Relaxed structures from a DFT study of the Si vacancy at the threading edge (a-type) dislocation in SiC (P63mc)

They can include metastable forms and reference structures, such as a clean host or a free molecule. Learned potentials proposed many of the starting structures, and made any amorphous part.

The defect in the dipole's cell (C240Si239, charge +1, net moment 1 μB), relaxed in r2SCAN:
479
Lattice="13.9724 -16.1839 0.0157 16.7774 16.1839 -0.0009 0 0 10.0766" pbc="T T T"
Si 14.812 -13.966 0.016
Si 13.482 -11.268 0.016
Si 16.613 -11.304 0.015
Si 10.419 -11.241 0.021
Si 8.995 -8.572 0.014
Si 12.033 -8.591 0.012
Si 7.484 -5.974 0.007
Si 10.499 -5.939 0.009
Si 19.75 -5.727 0.017
Si 22.877 -5.712 0.015
Si 3.006 -3.276 0.005
Si 8.898 -3.328 0.01
Si 11.846 -3.2 0.007
Si 24.569 -3.038 0.021
Si 21.301 -2.871 0.023
Si 26.502 -0.41 0.025
Si 29.594 -0.446 0.017
Si 23.344 -0.274 0.042
Si 4.051 2.108 0.014
Si 7.657 2.104 0.022
Si 28.484 2.248 0.02
Si 25.45 2.306 0.022
Si 22.546 2.527 0.01
Si 24.181 5.048 0.013
Si 16.811 13.039 0.001
Si 13.746 13.076 0.001
Si 4.799 -0.776 0.077
Si 7.105 -0.798 0.11
C 5.953 -3.479 1.849
C 18.803 -0.142 1.796
C 16.854 2.395 1.832
C 19.745 2.549 1.816
C 18.172 5.09 1.843
C 14.838 -13.97 1.907
C 10.426 -11.254 1.903
C 13.492 -11.28 1.906
C 16.63 -11.313 1.912
C 8.993 -8.603 1.892
C 12.034 -8.609 1.899
C 15.114 -8.593 1.904
C 18.235 -8.557 1.91
C 21.335 -8.521 1.912
C 7.481 -6.014 1.878
C 10.497 -5.966 1.891
C 13.524 -5.909 1.897
C 16.61 -5.849 1.899
C 19.756 -5.7 1.916
C 22.88 -5.702 1.913
C 8.899 -3.36 1.886
C 3.017 -3.273 1.887
C 11.844 -3.226 1.895
C 14.875 -3.172 1.894
C 17.995 -3.064 1.899
C 24.601 -3.045 1.916
C 21.335 -2.804 1.923
C 7.279 -0.752 1.94
C 4.666 -0.69 1.926
C 1.829 -0.498 1.877
C 10.025 -0.541 1.883
C 12.961 -0.459 1.882
C 15.956 -0.401 1.876
C 26.524 -0.41 1.912
C 29.583 -0.448 1.904
C 4.111 2.094 1.899
C 7.52 2.065 1.904
C 10.79 2.22 1.888
C 28.497 2.246 1.907
C 13.892 2.294 1.869
C 25.462 2.314 1.914
C 22.531 2.48 1.89
C 5.826 4.822 1.895
C 8.986 4.898 1.899
C 12.113 4.981 1.883
C 15.171 5.032 1.864
C 24.184 5.01 1.9
C 21.207 5.111 1.879
C 22.726 7.64 1.877
C 10.469 7.696 1.892
C 13.568 7.703 1.88
C 16.62 7.707 1.87
C 19.661 7.677 1.872
C 21.2 10.207 1.873
C 18.179 10.319 1.879
C 12.051 10.405 1.89
C 15.139 10.374 1.882
C 16.814 13.025 1.888
C 13.758 13.066 1.891
C 23.438 -0.265 1.95
Si 18.385 1.536 2.442
Si 13.2 -14.866 2.534
Si 11.919 -12.166 2.535
Si 15.019 -12.186 2.529
Si 10.5 -9.493 2.533
Si 13.564 -9.497 2.532
Si 16.673 -9.492 2.53
Si 19.793 -9.498 2.528
Si 8.995 -6.863 2.527
Si 5.946 -6.824 2.521
Si 12.025 -6.839 2.528
Si 15.089 -6.791 2.528
Si 18.213 -6.702 2.531
Si 21.321 -6.65 2.533
Si 4.445 -4.257 2.514
Si 7.45 -4.296 2.517
Si 10.412 -4.212 2.523
Si 13.401 -4.123 2.524
Si 16.493 -4.047 2.524
Si 26.124 -3.986 2.537
Si 19.706 -3.806 2.545
Si 22.931 -3.846 2.547
Si 5.966 -1.779 2.511
Si 8.716 -1.611 2.522
Si 3.183 -1.512 2.533
Si 11.56 -1.438 2.517
Si 14.539 -1.384 2.51
Si 17.605 -1.297 2.505
Si 24.884 -1.268 2.544
Si 27.993 -1.345 2.537
Si 5.732 0.961 2.469
Si 9.298 1.187 2.502
Si 2.369 1.25 2.508
Si 12.449 1.319 2.503
Si 15.481 1.381 2.489
Si 26.901 1.354 2.535
Si 4.216 3.913 2.503
Si 7.43 3.902 2.5
Si 10.603 4.026 2.505
Si 13.693 4.088 2.499
Si 25.653 4.078 2.535
Si 16.711 4.15 2.484
Si 19.695 4.261 2.478
Si 8.932 6.739 2.514
Si 12.037 6.789 2.51
Si 15.106 6.806 2.503
Si 18.137 6.824 2.499
Si 21.19 6.83 2.513
Si 24.228 6.754 2.522
Si 19.667 9.403 2.516
Si 10.468 9.527 2.518
Si 13.583 9.491 2.513
Si 16.641 9.463 2.512
Si 15.252 12.146 2.518
Si 18.264 12.07 2.519
Si 17.057 14.8 2.518
Si 23.88 1.503 2.569
Si 22.663 4.173 2.552
Si 21.704 -0.907 2.667
Si 21.08 1.616 2.672
C 5.949 -1.869 4.328
C 18.462 1.486 4.346
C 13.229 -14.868 4.434
C 11.935 -12.173 4.431
C 15.033 -12.19 4.43
C 10.504 -9.505 4.424
C 13.57 -9.505 4.428
C 16.678 -9.495 4.432
C 19.796 -9.513 4.437
C 8.993 -6.885 4.411
C 12.022 -6.854 4.42
C 5.943 -6.839 4.402
C 15.084 -6.798 4.428
C 18.213 -6.71 4.438
C 21.324 -6.665 4.44
C 4.438 -4.287 4.387
C 7.45 -4.33 4.393
C 10.407 -4.242 4.406
C 13.381 -4.138 4.418
C 16.478 -4.052 4.428
C 26.133 -3.974 4.44
C 8.743 -1.69 4.402
C 3.223 -1.533 4.408
C 11.524 -1.466 4.412
C 14.507 -1.404 4.406
C 17.595 -1.314 4.394
C 28.022 -1.347 4.433
C 24.875 -1.218 4.437
C 5.665 1.048 4.415
C 9.277 1.184 4.419
C 2.399 1.255 4.42
C 12.415 1.306 4.409
C 15.476 1.362 4.39
C 26.899 1.351 4.43
C 4.218 3.923 4.414
C 7.421 3.876 4.414
C 10.593 4.012 4.409
C 13.684 4.069 4.399
C 16.723 4.118 4.382
C 25.664 4.069 4.433
C 19.723 4.239 4.353
C 8.927 6.722 4.418
C 24.22 6.733 4.41
C 12.035 6.775 4.41
C 15.108 6.79 4.398
C 18.142 6.805 4.385
C 21.207 6.796 4.392
C 19.669 9.381 4.394
C 10.473 9.512 4.423
C 13.588 9.487 4.412
C 16.648 9.452 4.4
C 15.271 12.14 4.411
C 18.281 12.058 4.399
C 17.1 14.786 4.415
C 22.942 -3.877 4.456
C 19.712 -3.815 4.451
C 21.668 -1.072 4.512
C 23.704 1.611 4.527
C 22.695 4.025 4.508
Si 19.925 2.483 4.867
Si 16.638 -11.317 5.044
Si 15.117 -8.599 5.048
Si 18.237 -8.57 5.048
Si 21.335 -8.538 5.049
Si 7.476 -6.031 5.045
Si 10.491 -5.983 5.047
Si 13.514 -5.919 5.046
Si 16.603 -5.857 5.048
Si 19.756 -5.723 5.049
Si 5.947 -3.524 5.047
Si 8.888 -3.416 5.049
Si 3.041 -3.288 5.034
Si 11.814 -3.244 5.042
Si 14.843 -3.183 5.04
Si 17.981 -3.079 5.046
Si 4.781 -0.708 5.002
Si 12.903 -0.474 5.041
Si 15.908 -0.407 5.028
Si 18.889 -0.198 5.036
Si 7.513 2.025 5.038
Si 4.11 2.109 5.024
Si 10.77 2.212 5.032
Si 13.879 2.278 5.025
Si 16.898 2.356 5.015
Si 5.825 4.81 5.032
Si 8.979 4.873 5.025
Si 12.106 4.966 5.025
Si 15.173 5.01 5.018
Si 18.187 5.066 5.012
Si 21.202 5.084 5.049
Si 22.72 7.634 5.044
Si 10.471 7.677 5.031
Si 13.57 7.692 5.028
Si 16.625 7.694 5.025
Si 19.662 7.657 5.029
Si 21.195 10.194 5.039
Si 18.189 10.309 5.032
Si 12.058 10.403 5.037
Si 15.151 10.368 5.033
Si 16.845 13.016 5.037
Si 13.787 13.064 5.039
Si 14.867 -13.973 5.053
Si 10.45 -11.257 5.061
Si 13.511 -11.286 5.052
Si 8.998 -8.612 5.052
Si 12.041 -8.615 5.051
Si 22.894 -5.728 5.054
Si 24.608 -3.03 5.06
Si 21.377 -2.871 5.074
Si 7.254 -1.01 5.095
Si 9.958 -0.559 5.062
Si 1.904 -0.507 5.06
Si 29.638 -0.456 5.061
Si 26.553 -0.414 5.061
Si 23.363 -0.262 5.084
Si 28.524 2.242 5.06
Si 25.486 2.329 5.087
Si 24.226 5.021 5.077
C 22.884 2.691 5.182
C 22.661 2.571 6.665
C 19.834 2.54 6.782
C 14.858 -13.97 6.947
C 10.436 -11.252 6.946
C 13.5 -11.275 6.942
C 16.628 -11.308 6.94
C 9.003 -8.584 6.931
C 12.036 -8.6 6.937
C 15.114 -8.59 6.941
C 18.236 -8.573 6.947
C 21.337 -8.538 6.948
C 7.484 -5.998 6.918
C 10.49 -5.949 6.928
C 13.516 -5.902 6.935
C 16.609 -5.852 6.944
C 5.95 -3.499 6.908
C 3.037 -3.283 6.904
C 8.866 -3.348 6.915
C 11.81 -3.221 6.925
C 14.855 -3.17 6.93
C 17.996 -3.076 6.941
C 5.125 -0.785 6.876
C 6.767 -0.806 6.89
C 2.03 -0.512 6.941
C 9.805 -0.546 6.939
C 12.872 -0.469 6.926
C 29.672 -0.454 6.947
C 15.917 -0.423 6.91
C 26.594 -0.42 6.949
C 18.953 -0.326 6.882
C 23.559 -0.339 6.94
C 4.107 2.114 6.928
C 7.593 2.094 6.935
C 10.812 2.23 6.927
C 28.528 2.243 6.947
C 13.905 2.286 6.914
C 16.917 2.341 6.89
C 5.835 4.801 6.933
C 9.004 4.907 6.921
C 12.125 4.986 6.917
C 15.188 5.021 6.904
C 18.191 5.096 6.888
C 24.211 5.056 6.938
C 21.194 5.182 6.897
C 10.475 7.692 6.927
C 13.576 7.704 6.918
C 16.628 7.713 6.908
C 19.656 7.701 6.904
C 22.728 7.671 6.916
C 21.197 10.22 6.911
C 18.185 10.331 6.911
C 12.054 10.407 6.931
C 15.149 10.381 6.92
C 16.844 13.029 6.92
C 13.776 13.067 6.929
C 19.751 -5.733 6.951
C 22.878 -5.717 6.956
C 24.589 -3.048 6.959
C 21.302 -2.862 6.976
C 25.509 2.299 6.955
Si 4.575 -2.494 7.546
Si 17.311 0.576 7.538
Si 20.143 0.874 7.509
Si 22.359 0.87 7.492
Si 12.298 3.193 7.548
Si 15.353 3.245 7.535
Si 18.314 3.356 7.488
Si 21.229 3.483 7.485
Si 10.531 5.869 7.549
Si 13.631 5.915 7.543
Si 16.664 5.958 7.536
Si 15.108 8.607 7.548
Si 18.149 8.588 7.548
Si 13.353 -13.052 7.576
Si 16.521 -13.111 7.573
Si 11.992 -10.37 7.576
Si 15.083 -10.392 7.571
Si 18.231 -10.429 7.57
Si 8.972 -10.309 7.586
Si 7.491 -7.708 7.568
Si 10.522 -7.702 7.57
Si 13.566 -7.692 7.568
Si 16.661 -7.673 7.568
Si 19.778 -7.604 7.57
Si 22.879 -7.575 7.572
Si 5.955 -5.181 7.564
Si 8.96 -5.092 7.569
Si 11.964 -5.005 7.564
Si 15.019 -4.969 7.563
Si 18.129 -4.89 7.565
Si 24.487 -4.853 7.572
Si 21.307 -4.76 7.582
Si 7.337 -2.542 7.569
Si 10.242 -2.328 7.563
Si 13.252 -2.26 7.558
Si 16.326 -2.209 7.555
Si 26.252 -2.194 7.577
Si 19.51 -2.083 7.556
Si 23.063 -2.075 7.594
Si 3.753 0.34 7.568
Si 8.086 0.34 7.585
Si 0.556 0.442 7.565
Si 11.235 0.453 7.564
Si 14.301 0.505 7.552
Si 25.159 0.525 7.59
Si 28.205 0.472 7.58
Si 5.844 2.931 7.57
Si 9.136 3.098 7.554
Si 27.073 3.172 7.59
Si 24.14 3.333 7.565
Si 7.395 5.782 7.554
Si 19.668 5.992 7.553
Si 22.721 5.969 7.57
Si 21.191 8.512 7.558
Si 12.027 8.603 7.551
Si 19.727 11.157 7.554
Si 13.636 11.286 7.555
Si 16.706 11.259 7.553
Si 18.42 13.899 7.556
Si 15.379 13.956 7.558
C 7.493 -7.698 9.446
C 5.96 -5.153 9.435
C 4.518 -2.48 9.428
C 7.395 -2.501 9.437
C 3.561 0.368 9.436
C 8.283 0.378 9.442
C 11.344 0.476 9.445
C 14.392 0.524 9.442
C 17.441 0.596 9.415
C 20.417 0.879 9.393
C 22.051 0.876 9.393
C 12.335 3.21 9.445
C 15.383 3.265 9.418
C 24.073 3.312 9.436
C 18.326 3.369 9.37
C 21.217 3.517 9.364
C 13.643 5.928 9.438
C 16.674 5.968 9.421
C 19.68 6.002 9.43
C 22.726 5.974 9.439
C 21.198 8.52 9.438
C 15.107 8.616 9.441
C 18.148 8.594 9.436
C 19.715 11.162 9.443
C 16.69 11.269 9.447
C 18.37 13.911 9.447
C 14.429 -15.728 9.464
C 16.489 -13.102 9.477
C 13.31 -13.043 9.471
C 11.972 -10.364 9.467
C 15.069 -10.386 9.472
C 18.23 -10.429 9.477
C 8.948 -10.315 9.464
C 10.519 -7.698 9.458
C 13.565 -7.683 9.465
C 16.663 -7.665 9.47
C 19.776 -7.59 9.478
C 22.879 -7.564 9.477
C 8.977 -5.076 9.451
C 11.979 -4.99 9.459
C 15.036 -4.955 9.461
C 18.14 -4.874 9.468
C 24.474 -4.842 9.475
C 21.307 -4.747 9.491
C 10.293 -2.303 9.453
C 13.303 -2.242 9.455
C 16.375 -2.189 9.456
C 26.206 -2.183 9.476
C 19.557 -2.061 9.471
C 23.017 -2.062 9.498
C 25.03 0.55 9.482
C 28.121 0.485 9.471
C 5.847 2.89 9.468
C 9.168 3.114 9.462
C 27.022 3.179 9.474
C 7.395 5.785 9.461
C 10.542 5.882 9.454
C 12.026 8.614 9.451
C 13.62 11.295 9.451
C 15.331 13.965 9.452
Si 16.948 2.37 10.026
Si 19.833 2.549 10.03
Si 18.199 5.1 10.042
Si 15.111 -8.582 10.087
Si 18.235 -8.567 10.088
Si 21.336 -8.528 10.089
Si 13.527 -5.889 10.083
Si 16.618 -5.84 10.081
Si 5.95 -3.435 10.065
Si 14.889 -3.152 10.078
Si 18.023 -3.056 10.077
Si 1.901 -0.5 10.071
Si 9.943 -0.52 10.08
Si 12.958 -0.449 10.073
Si 16.014 -0.396 10.066
Si 19.146 -0.271 10.072
Si 10.861 2.245 10.073
Si 13.947 2.304 10.058
Si 5.835 4.801 10.072
Si 9.018 4.921 10.075
Si 12.141 5 10.066
Si 15.2 5.038 10.053
Si 21.202 5.176 10.069
Si 10.48 7.703 10.071
Si 13.578 7.715 10.066
Si 16.628 7.72 10.063
Si 19.659 7.716 10.073
Si 22.73 7.684 10.08
Si 21.201 10.242 10.077
Si 18.175 10.336 10.073
Si 12.046 10.415 10.073
Si 15.139 10.389 10.071

The defect in the dipole's cell (C240Si239, charge -1, net moment 1 μB), relaxed in r2SCAN:
479
Lattice="13.9724 -16.1839 0.0157 16.7774 16.1839 -0.0009 0 0 10.0766" pbc="T T T"
Si 14.809 -13.965 0.014
Si 13.48 -11.267 0.015
Si 10.416 -11.241 0.021
Si 8.996 -8.574 0.015
Si 12.033 -8.59 0.012
Si 7.482 -5.977 0.007
Si 10.499 -5.937 0.009
Si 19.75 -5.722 0.015
Si 22.873 -5.707 0.014
Si 3.002 -3.278 0.005
Si 8.896 -3.327 0.01
Si 11.846 -3.198 0.008
Si 24.56 -3.031 0.021
Si 21.293 -2.864 0.029
Si 26.494 -0.404 0.026
Si 29.588 -0.444 0.016
Si 4.05 2.108 0.012
Si 7.659 2.104 0.021
Si 25.446 2.31 0.03
Si 28.48 2.251 0.02
Si 22.551 2.533 0.023
Si 24.182 5.046 0.022
Si 16.806 13.039 0
Si 13.739 13.079 0
Si 4.795 -0.778 0.077
Si 7.1 -0.798 0.11
Si 19.147 -0.272 0.065
Si 23.34 -0.268 0.054
C 5.949 -3.481 1.849
C 16.875 2.376 1.836
C 19.76 2.527 1.817
C 18.178 5.08 1.844
C 14.839 -13.97 1.905
C 10.426 -11.252 1.903
C 13.493 -11.279 1.905
C 16.631 -11.313 1.91
C 8.995 -8.597 1.893
C 12.034 -8.607 1.899
C 15.113 -8.593 1.903
C 18.235 -8.558 1.907
C 21.334 -8.522 1.909
C 7.479 -6.012 1.879
C 10.495 -5.962 1.891
C 13.521 -5.909 1.897
C 16.607 -5.849 1.899
C 19.753 -5.702 1.914
C 22.879 -5.701 1.911
C 8.894 -3.357 1.887
C 3.014 -3.275 1.887
C 11.839 -3.224 1.896
C 14.868 -3.173 1.895
C 17.988 -3.066 1.899
C 24.6 -3.045 1.914
C 21.33 -2.805 1.92
C 4.66 -0.694 1.925
C 7.268 -0.75 1.941
C 1.826 -0.499 1.876
C 10.016 -0.539 1.883
C 12.95 -0.459 1.883
C 15.941 -0.409 1.881
C 26.53 -0.408 1.911
C 29.584 -0.448 1.903
C 23.455 -0.265 1.946
C 18.894 -0.196 1.864
C 4.113 2.092 1.897
C 7.523 2.066 1.903
C 10.792 2.221 1.887
C 28.5 2.247 1.906
C 13.897 2.293 1.871
C 25.467 2.315 1.918
C 22.552 2.503 1.893
C 5.826 4.821 1.893
C 8.987 4.898 1.897
C 12.116 4.981 1.882
C 15.178 5.025 1.866
C 24.186 5.021 1.906
C 21.204 5.112 1.878
C 22.725 7.641 1.879
C 10.469 7.695 1.89
C 13.57 7.7 1.88
C 16.623 7.702 1.87
C 19.66 7.676 1.872
C 21.197 10.206 1.873
C 18.177 10.318 1.879
C 12.05 10.404 1.888
C 15.139 10.372 1.882
C 16.812 13.024 1.887
C 13.757 13.065 1.89
Si 18.422 1.476 2.446
Si 13.196 -14.865 2.534
Si 11.914 -12.165 2.535
Si 15.017 -12.186 2.528
Si 10.497 -9.494 2.533
Si 13.562 -9.497 2.531
Si 16.673 -9.491 2.528
Si 19.794 -9.496 2.525
Si 8.995 -6.863 2.528
Si 5.944 -6.828 2.523
Si 12.023 -6.838 2.528
Si 15.089 -6.788 2.527
Si 18.213 -6.696 2.528
Si 21.318 -6.643 2.53
Si 4.441 -4.26 2.515
Si 7.447 -4.297 2.517
Si 10.41 -4.209 2.524
Si 13.4 -4.121 2.524
Si 16.494 -4.038 2.523
Si 26.116 -3.983 2.535
Si 19.706 -3.787 2.539
Si 22.915 -3.827 2.541
Si 5.959 -1.783 2.511
Si 8.709 -1.607 2.522
Si 3.178 -1.514 2.532
Si 11.556 -1.435 2.517
Si 14.538 -1.38 2.51
Si 17.629 -1.27 2.497
Si 24.877 -1.261 2.543
Si 27.989 -1.343 2.536
Si 5.737 0.953 2.466
Si 2.368 1.249 2.506
Si 9.305 1.192 2.501
Si 12.458 1.319 2.504
Si 15.499 1.371 2.491
Si 26.896 1.356 2.541
Si 4.217 3.913 2.5
Si 7.432 3.903 2.498
Si 10.607 4.027 2.503
Si 13.701 4.083 2.499
Si 16.725 4.129 2.485
Si 25.646 4.076 2.541
Si 19.704 4.236 2.482
Si 8.932 6.741 2.512
Si 12.039 6.788 2.509
Si 15.111 6.798 2.503
Si 18.141 6.811 2.5
Si 21.188 6.822 2.515
Si 24.23 6.754 2.529
Si 19.665 9.397 2.516
Si 10.464 9.531 2.515
Si 13.581 9.49 2.512
Si 16.64 9.456 2.512
Si 15.247 12.145 2.517
Si 18.26 12.067 2.519
Si 17.053 14.8 2.517
Si 23.872 1.501 2.584
Si 22.66 4.178 2.573
Si 21.65 -0.806 2.657
Si 21.116 1.596 2.678
C 5.945 -1.87 4.329
C 13.23 -14.868 4.433
C 11.934 -12.173 4.431
C 15.033 -12.19 4.428
C 10.503 -9.505 4.425
C 13.569 -9.505 4.427
C 16.677 -9.495 4.43
C 19.795 -9.512 4.434
C 8.995 -6.879 4.412
C 12.02 -6.852 4.42
C 5.942 -6.838 4.403
C 15.082 -6.798 4.427
C 18.21 -6.71 4.435
C 21.321 -6.663 4.437
C 4.435 -4.288 4.388
C 7.448 -4.328 4.393
C 10.404 -4.237 4.407
C 13.377 -4.137 4.419
C 16.471 -4.052 4.428
C 26.13 -3.974 4.438
C 19.703 -3.814 4.448
C 8.739 -1.686 4.402
C 3.219 -1.535 4.407
C 11.52 -1.463 4.413
C 14.501 -1.402 4.408
C 17.578 -1.309 4.398
C 28.02 -1.346 4.432
C 24.872 -1.218 4.436
C 5.665 1.044 4.413
C 9.279 1.186 4.418
C 2.399 1.254 4.418
C 12.416 1.308 4.41
C 15.478 1.36 4.394
C 26.901 1.356 4.435
C 18.471 1.494 4.356
C 4.218 3.922 4.412
C 7.422 3.876 4.412
C 10.594 4.013 4.408
C 13.686 4.067 4.4
C 16.722 4.115 4.383
C 25.662 4.065 4.435
C 19.726 4.227 4.357
C 8.927 6.723 4.415
C 24.229 6.743 4.414
C 12.035 6.775 4.409
C 15.108 6.787 4.399
C 18.144 6.798 4.386
C 21.204 6.8 4.394
C 16.647 9.449 4.4
C 19.666 9.38 4.395
C 10.471 9.514 4.42
C 13.586 9.486 4.411
C 15.269 12.139 4.41
C 18.277 12.057 4.399
C 17.097 14.786 4.414
C 22.937 -3.871 4.453
C 21.64 -1.064 4.504
C 23.709 1.601 4.529
C 22.699 4.064 4.507
Si 19.986 2.455 4.855
Si 16.636 -11.317 5.042
Si 15.114 -8.597 5.047
Si 18.236 -8.566 5.046
Si 21.335 -8.531 5.045
Si 7.475 -6.033 5.045
Si 10.49 -5.981 5.047
Si 13.513 -5.917 5.045
Si 16.601 -5.852 5.046
Si 19.752 -5.711 5.045
Si 22.891 -5.717 5.049
Si 5.944 -3.525 5.047
Si 8.885 -3.414 5.049
Si 3.037 -3.291 5.034
Si 11.814 -3.24 5.042
Si 14.842 -3.178 5.039
Si 17.972 -3.063 5.044
Si 4.776 -0.71 5.001
Si 12.908 -0.474 5.04
Si 15.922 -0.414 5.027
Si 18.929 -0.207 5
Si 7.519 2.026 5.037
Si 4.109 2.107 5.022
Si 10.778 2.213 5.031
Si 13.891 2.273 5.025
Si 16.919 2.345 5.014
Si 5.826 4.811 5.029
Si 8.982 4.876 5.023
Si 12.113 4.965 5.024
Si 15.181 5.003 5.017
Si 18.198 5.048 5.011
Si 21.206 5.073 5.038
Si 22.722 7.628 5.044
Si 10.472 7.68 5.028
Si 13.573 7.69 5.027
Si 16.63 7.687 5.024
Si 19.664 7.65 5.028
Si 21.194 10.19 5.039
Si 18.187 10.305 5.031
Si 12.055 10.406 5.035
Si 15.15 10.365 5.032
Si 16.84 13.015 5.036
Si 13.781 13.066 5.037
Si 14.862 -13.974 5.051
Si 10.438 -11.264 5.06
Si 13.505 -11.287 5.051
Si 8.995 -8.611 5.052
Si 12.036 -8.617 5.05
Si 24.601 -3.02 5.056
Si 21.365 -2.854 5.067
Si 7.249 -1.006 5.093
Si 9.958 -0.558 5.062
Si 1.899 -0.508 5.058
Si 29.631 -0.456 5.058
Si 26.543 -0.408 5.058
Si 23.342 -0.243 5.066
Si 28.513 2.239 5.058
Si 25.444 2.312 5.08
Si 24.208 5.011 5.071
C 22.833 2.684 5.197
C 22.676 2.582 6.729
C 19.833 2.534 6.786
C 14.859 -13.97 6.945
C 13.501 -11.274 6.941
C 16.628 -11.308 6.938
C 10.44 -11.248 6.946
C 9.006 -8.579 6.932
C 12.037 -8.598 6.937
C 15.113 -8.59 6.94
C 18.235 -8.573 6.945
C 21.337 -8.537 6.945
C 7.483 -5.998 6.919
C 10.49 -5.946 6.928
C 13.515 -5.9 6.935
C 16.607 -5.852 6.943
C 19.749 -5.731 6.948
C 5.948 -3.5 6.908
C 3.034 -3.284 6.904
C 8.863 -3.346 6.915
C 11.808 -3.218 6.926
C 14.852 -3.169 6.931
C 17.99 -3.076 6.942
C 5.122 -0.786 6.876
C 6.764 -0.806 6.89
C 2.027 -0.512 6.939
C 9.803 -0.544 6.939
C 12.871 -0.467 6.927
C 29.67 -0.454 6.946
C 15.913 -0.422 6.913
C 26.591 -0.417 6.948
C 18.951 -0.33 6.871
C 23.549 -0.329 6.933
C 4.107 2.113 6.926
C 7.595 2.094 6.933
C 10.813 2.232 6.927
C 28.531 2.245 6.946
C 13.906 2.286 6.915
C 16.915 2.338 6.893
C 5.836 4.802 6.931
C 9.005 4.907 6.919
C 12.126 4.985 6.916
C 15.189 5.018 6.904
C 18.192 5.092 6.888
C 24.219 5.062 6.941
C 21.196 5.174 6.897
C 10.475 7.693 6.925
C 13.577 7.703 6.918
C 16.628 7.71 6.908
C 19.656 7.698 6.905
C 22.728 7.669 6.918
C 21.195 10.218 6.911
C 18.183 10.329 6.911
C 12.052 10.407 6.929
C 15.148 10.38 6.92
C 16.841 13.028 6.919
C 13.773 13.068 6.928
C 22.876 -5.715 6.952
C 24.586 -3.044 6.957
C 21.298 -2.861 6.972
C 25.516 2.304 6.956
Si 4.571 -2.496 7.545
Si 17.323 0.57 7.54
Si 20.14 0.865 7.517
Si 22.351 0.886 7.504
Si 12.305 3.191 7.547
Si 15.364 3.238 7.537
Si 18.325 3.344 7.485
Si 21.23 3.465 7.496
Si 10.535 5.87 7.547
Si 13.637 5.912 7.542
Si 16.67 5.95 7.536
Si 12.028 8.605 7.549
Si 15.11 8.604 7.547
Si 18.151 8.582 7.548
Si 13.348 -13.053 7.574
Si 16.519 -13.111 7.571
Si 11.989 -10.37 7.575
Si 15.081 -10.392 7.569
Si 18.231 -10.426 7.567
Si 8.969 -10.311 7.584
Si 7.49 -7.713 7.568
Si 10.52 -7.701 7.57
Si 13.565 -7.691 7.568
Si 16.66 -7.669 7.567
Si 19.777 -7.597 7.567
Si 22.879 -7.569 7.569
Si 5.953 -5.184 7.564
Si 8.959 -5.092 7.569
Si 11.964 -5.003 7.564
Si 15.019 -4.965 7.563
Si 18.127 -4.882 7.565
Si 24.483 -4.846 7.57
Si 21.305 -4.748 7.578
Si 7.334 -2.542 7.569
Si 10.242 -2.326 7.564
Si 13.254 -2.256 7.559
Si 16.326 -2.203 7.557
Si 26.245 -2.187 7.575
Si 19.504 -2.068 7.561
Si 23.056 -2.06 7.591
Si 3.749 0.339 7.567
Si 8.087 0.339 7.584
Si 0.551 0.442 7.562
Si 11.239 0.453 7.563
Si 14.309 0.504 7.554
Si 25.148 0.536 7.584
Si 28.197 0.475 7.577
Si 5.844 2.932 7.568
Si 9.141 3.098 7.552
Si 27.066 3.17 7.584
Si 24.133 3.33 7.572
Si 7.396 5.785 7.551
Si 19.674 5.98 7.55
Si 22.722 5.956 7.568
Si 21.191 8.505 7.557
Si 19.725 11.153 7.554
Si 13.634 11.288 7.553
Si 16.704 11.257 7.552
Si 18.416 13.897 7.555
Si 15.373 13.957 7.556
C 7.493 -7.697 9.447
C 5.958 -5.153 9.435
C 4.515 -2.482 9.428
C 7.391 -2.5 9.437
C 3.559 0.367 9.435
C 8.279 0.378 9.441
C 11.341 0.476 9.445
C 14.388 0.525 9.443
C 17.444 0.595 9.416
C 20.413 0.867 9.404
C 22.049 0.877 9.408
C 12.336 3.21 9.445
C 15.387 3.262 9.421
C 24.083 3.321 9.447
C 18.33 3.365 9.37
C 21.216 3.515 9.374
C 13.646 5.927 9.438
C 16.676 5.965 9.422
C 19.68 6.001 9.429
C 22.727 5.973 9.441
C 21.198 8.52 9.438
C 12.026 8.613 9.449
C 15.107 8.615 9.44
C 18.148 8.593 9.436
C 19.713 11.161 9.443
C 16.689 11.268 9.446
C 18.368 13.91 9.446
C 14.428 -15.728 9.462
C 16.49 -13.102 9.475
C 13.312 -13.042 9.47
C 11.974 -10.362 9.467
C 15.07 -10.385 9.47
C 18.23 -10.429 9.474
C 8.951 -10.311 9.465
C 10.52 -7.694 9.458
C 13.565 -7.681 9.465
C 16.662 -7.666 9.468
C 19.776 -7.591 9.475
C 22.879 -7.565 9.474
C 8.975 -5.074 9.452
C 11.978 -4.987 9.459
C 15.034 -4.954 9.462
C 18.139 -4.875 9.467
C 24.473 -4.841 9.473
C 21.305 -4.75 9.487
C 10.29 -2.302 9.453
C 13.301 -2.24 9.455
C 16.373 -2.189 9.458
C 26.204 -2.181 9.475
C 19.555 -2.063 9.475
C 23.014 -2.061 9.496
C 28.121 0.487 9.469
C 25.03 0.554 9.48
C 5.848 2.889 9.465
C 9.169 3.114 9.46
C 27.025 3.182 9.473
C 7.396 5.785 9.459
C 10.543 5.881 9.453
C 13.619 11.295 9.45
C 15.329 13.965 9.451
Si 16.961 2.358 10.032
Si 19.839 2.538 10.039
Si 18.205 5.089 10.043
Si 16.613 -11.303 10.089
Si 15.111 -8.581 10.086
Si 18.235 -8.564 10.085
Si 21.336 -8.525 10.087
Si 13.528 -5.886 10.083
Si 16.62 -5.836 10.082
Si 5.947 -3.437 10.064
Si 14.892 -3.147 10.081
Si 18.027 -3.048 10.083
Si 1.897 -0.501 10.07
Si 9.942 -0.519 10.08
Si 12.961 -0.446 10.076
Si 16.024 -0.392 10.076
Si 10.866 2.246 10.072
Si 13.956 2.302 10.06
Si 5.835 4.802 10.07
Si 9.02 4.922 10.073
Si 12.145 4.998 10.065
Si 15.207 5.031 10.055
Si 21.202 5.169 10.075
Si 10.48 7.704 10.069
Si 13.58 7.712 10.065
Si 16.63 7.713 10.063
Si 19.659 7.709 10.073
Si 22.729 7.677 10.082
Si 21.199 10.238 10.077
Si 18.173 10.332 10.073
Si 12.042 10.417 10.071
Si 15.136 10.387 10.07
